Relaxed surfaces of Sc2AlN (C2/c)

Miller indices refer to the conventional cell with roughly a = 9.6 Å, b = 5.6 Å, c = 14.8 Å, beta = 102.6°. A slab's termination, or an adsorbate's site, needn't be the most stable one. Unless it was free, the lattice is the bulk crystal's, which may come from another functional.

A (001) slab (6 Al, 6 N and 12 Sc atoms), relaxed in r2SCAN with the first 9 atoms held:
24
Lattice="5.5619 0 0 2.7809 4.8194 0 0 0 27.082" pbc="T T F"
Al 5.618 0.775 12.409
Al 2.06 2.83 12.407
Al 4.841 3.54 12.41
Sc 3.241 0.761 14.672
Sc 6.02 2.385 14.845
Sc 3.254 3.984 14.845
N 1.423 0.751 16.021
N 4.171 2.376 16.02
N 6.919 4.001 16.019
Sc 5.082 0.781 7.553
Sc 2.332 2.369 7.553
Sc 5.112 4.012 7.554
N 1.418 0.781 8.797
N 4.164 2.367 8.797
N 6.945 4.014 8.796
Sc 6.03 2.387 9.961
Sc 3.248 3.993 9.961
Sc 3.248 0.781 10.121
Sc 5.085 0.767 17.187
Sc 2.322 2.364 17.187
Sc 5.102 3.988 17.481
Al 3.612 1.409 19.589
Al 6.395 1.728 19.586
Al 2.495 3.98 19.586
